Relaxed surfaces of ScTiH4 (P4/mmm)

Miller indices refer to the conventional cell with roughly a = 3.2 Å, c = 4.6 Å. A slab's termination, or an adsorbate's site, needn't be the most stable one. Unless it was free, the lattice is the bulk crystal's, which may come from another functional.

A (101) slab (32 H, 8 Sc and 8 Ti atoms, net moment 0.1 μB), relaxed in r2SCAN+rVV10:
48
Lattice="6.4665 0 0 3.2333 5.6282 0 0 0 24.2588" pbc="T T F"
H 1.617 2.747 7.305
H 4.85 2.747 7.305
H 3.233 0.117 7.352
H 6.466 0.117 7.352
Ti 1.617 0.958 8.207
Ti 4.85 0.958 8.208
Sc 3.233 3.789 8.165
Sc 6.467 3.789 8.165
H 3.233 1.848 8.764
H 6.467 1.848 8.764
H 4.85 4.779 8.828
H 8.083 4.779 8.828
H 1.617 0.904 10.093
H 4.85 0.904 10.093
H 3.233 3.854 10.168
H 6.467 3.854 10.168
Sc 3.233 1.918 10.81
Sc 6.467 1.918 10.81
Ti 4.85 4.724 10.807
Ti 8.083 4.724 10.807
H 3.233 5.602 11.418
H 6.467 5.602 11.418
H 4.85 2.925 11.518
H 8.083 2.925 11.518
H 4.85 4.672 12.741
H 8.083 4.672 12.741
H 3.233 1.996 12.841
H 6.467 1.996 12.841
Sc 3.233 0.051 13.449
Sc 6.467 0.051 13.449
Ti 4.85 2.874 13.452
Ti 8.083 2.874 13.452
H 3.233 3.744 14.091
H 6.467 3.744 14.091
H 1.617 1.065 14.166
H 4.85 1.065 14.166
H 4.85 2.818 15.43
H 8.083 2.818 15.43
H 3.233 0.121 15.495
H 6.467 0.121 15.495
Ti 1.617 1.011 16.051
Ti 4.85 1.011 16.051
Sc 3.234 3.809 16.094
Sc 6.466 3.809 16.094
H 3.233 1.853 16.906
H 6.466 1.853 16.906
H 4.85 4.851 16.954
H 8.083 4.851 16.954

A (201) slab (56 H, 14 Sc and 14 Ti atoms, net moment 0.8 μB), relaxed in r2SCAN+rVV10 with the first 32 atoms held:
84
Lattice="6.4665 0 0 3.2333 9.7646 0 0 0 25.5781" pbc="T T F"
Ti 1.617 0.568 10.855
Ti 4.85 0.568 10.855
H 3.233 1.575 11.208
H 6.467 1.575 11.208
H 4.85 6.458 11.208
H 8.083 6.458 11.208
Sc 3.233 7.623 11.617
Sc 6.467 7.623 11.617
H 3.233 3.907 12.026
H 6.467 3.907 12.026
H 4.85 8.789 12.026
H 8.083 8.789 12.026
Ti 4.85 4.915 12.38
Ti 8.083 4.915 12.38
H 1.617 1.04 12.734
H 4.85 1.04 12.734
H 3.233 5.922 12.734
H 6.467 5.922 12.734
Sc 3.233 2.206 13.143
Sc 6.467 2.206 13.143
H 1.617 3.371 13.552
H 4.85 3.371 13.552
H 3.233 8.254 13.552
H 6.467 8.254 13.552
Ti 4.85 9.262 13.905
Ti 8.083 9.262 13.905
H 3.233 0.505 14.259
H 6.467 0.505 14.259
H 4.85 5.387 14.259
H 8.083 5.387 14.259
Sc 3.233 6.553 14.668
Sc 6.467 6.553 14.668
H 3.233 0.507 7.261
H 6.466 0.507 7.261
Ti 1.617 1.498 7.951
Ti 4.85 1.496 7.953
H 3.234 2.609 8.014
H 6.466 2.609 8.014
H 4.85 7.438 8.023
H 8.083 7.438 8.024
Sc 3.233 8.656 8.586
Sc 6.467 8.656 8.586
H 3.233 5.04 8.808
H 6.466 5.04 8.808
H 4.85 9.759 8.997
H 8.083 9.759 8.998
Ti 4.85 6.001 9.39
Ti 8.083 6.001 9.39
H 1.617 2.111 9.688
H 4.85 2.112 9.689
H 3.233 6.992 9.697
H 6.467 6.992 9.697
Sc 3.233 3.311 9.98
Sc 6.467 3.311 9.98
H 1.617 4.436 10.472
H 4.85 4.436 10.471
H 3.233 9.305 10.487
H 6.466 9.305 10.487
H 3.231 2.831 15.116
H 6.468 2.831 15.116
H 4.85 7.734 15.084
H 8.083 7.728 15.086
Ti 1.617 3.815 15.543
Ti 4.85 3.811 15.533
H 3.235 4.848 15.811
H 6.465 4.848 15.811
H 4.85 9.749 15.798
H 8.083 9.745 15.8
Sc 3.235 1.11 16.165
Sc 6.465 1.11 16.165
H 3.234 7.254 16.577
H 6.466 7.254 16.577
H 1.617 2.235 16.704
H 4.85 2.231 16.697
Ti 4.85 8.221 16.911
Ti 8.083 8.217 16.911
H 1.617 4.403 17.454
H 4.85 4.363 17.45
H 3.235 9.255 17.516
H 6.464 9.255 17.516
Sc 3.272 5.607 17.617
Sc 6.428 5.607 17.617
H 4.85 6.785 18.284
H 8.083 6.761 18.277
